Relaxed point defects in AlLiO2 (I41/amd)

Each is one defect in a periodic cell, named by the atoms that it adds and removes. Nearby atoms may have rearranged, and its site needn't be the most stable one. Unless it was free, the lattice is the bulk crystal's, which may come from another functional.

One Al vacancy (Al31Li32O64, net moment 3 μB), relaxed in r2SCAN:
127
Lattice="7.7321 7.7321 0 -7.7321 7.7321 0 0 -7.7321 8.3028" pbc="T T T"
Li -1.885 1.885 0
Li 1.885 1.885 0
Al -3.866 3.866 0
Al 0 3.906 0.014
Al 3.866 3.866 0
Li -5.847 5.847 0
Li -1.932 5.8 0
Li 1.932 5.8 0
Li 5.847 5.847 0
Al 0 7.732 0
Li -1.932 9.664 0
Li 1.932 9.664 0
Al 0 11.559 0.014
O 0 2.069 0.208
O -3.848 5.789 0.194
O 0 5.812 0.2
O 3.848 5.789 0.194
O -3.848 9.675 0.194
O 0 9.652 0.2
O 3.848 9.675 0.194
O 0 13.395 0.208
Li -5.814 7.732 1.806
Li 5.814 7.732 1.806
O -3.866 3.866 1.886
O 0 3.905 1.914
O 3.866 3.866 1.886
O -3.847 7.732 1.872
O 0 7.732 1.886
O 3.847 7.732 1.872
O 0 11.559 1.914
O 0 0 1.992
Al 0 1.958 2.025
Al 0 13.507 2.025
Li -5.794 3.864 2.087
Li -1.938 3.869 2.087
Li 1.938 3.869 2.087
Li 5.794 3.864 2.087
Al -3.862 5.805 2.078
Al 0 5.799 2.085
Al 3.862 5.805 2.078
Li -1.935 7.732 2.068
Li 1.935 7.732 2.068
Al -3.862 9.659 2.078
Al 0 9.665 2.085
Al 3.862 9.659 2.078
O -1.939 1.927 2.254
O 1.939 1.927 2.254
O -5.793 5.805 2.254
O -1.933 5.81 2.281
O 1.933 5.81 2.281
O 5.793 5.805 2.254
O -1.933 9.655 2.281
O 1.933 9.655 2.281
O 0 -1.909 3.917
O 0 1.909 3.917
O 0 5.806 3.948
O 0 9.658 3.948
O -3.869 1.927 3.958
O 3.869 1.927 3.958
O -3.863 5.805 3.958
O 3.863 5.805 3.958
Li 0 7.732 4.019
Al -1.934 -1.914 4.132
Al 1.934 -1.914 4.132
Al -1.934 1.914 4.132
Al 1.934 1.914 4.132
Li 0 3.872 4.135
Li 0 11.592 4.135
Li -3.86 0 4.168
Li 3.86 0 4.168
Al -5.818 1.934 4.171
Al 5.818 1.934 4.171
Li -3.866 3.866 4.151
Li 3.866 3.866 4.151
Al -1.914 5.798 4.171
Al 1.914 5.798 4.171
Li 0 0 4.284
O -5.805 3.869 4.344
O -1.927 3.863 4.344
O 1.927 3.863 4.344
O 5.805 3.869 4.344
O -1.926 0 4.355
O 1.926 0 4.355
O -1.909 7.732 4.386
O 1.909 7.732 4.386
O -1.923 -1.933 6.021
O 1.923 -1.933 6.021
O -5.805 1.939 6.049
O -1.923 1.933 6.021
O 1.923 1.933 6.021
O 5.805 1.939 6.049
O -1.927 5.793 6.049
O 1.927 5.793 6.049
Al -1.927 -3.862 6.225
Al 1.927 -3.862 6.225
Li 0 -1.935 6.235
Al -1.933 0 6.218
Al 1.933 0 6.218
Li -3.864 1.938 6.216
Li 0 1.935 6.235
Li 3.864 1.938 6.216
Al -1.927 3.862 6.225
Al 1.927 3.862 6.225
Li -3.869 5.794 6.216
Li 3.869 5.794 6.216
Al -5.774 0 6.278
Al 5.774 0 6.278
O 0 7.732 6.31
O 0 -3.847 6.431
O -3.827 0 6.389
O 0 0 6.417
O 3.827 0 6.389
O 0 3.847 6.431
O -3.866 3.866 6.417
O 3.866 3.866 6.417
Li 0 -5.814 6.497
Li 0 5.814 6.497
O -1.943 -3.848 8.109
O 1.943 -3.848 8.109
O -5.663 0 8.095
O -1.92 0 8.103
O 1.92 0 8.103
O 5.663 0 8.095
O -1.943 3.848 8.109
O 1.943 3.848 8.109
Al -3.827 0 8.289
Al 3.827 0 8.289
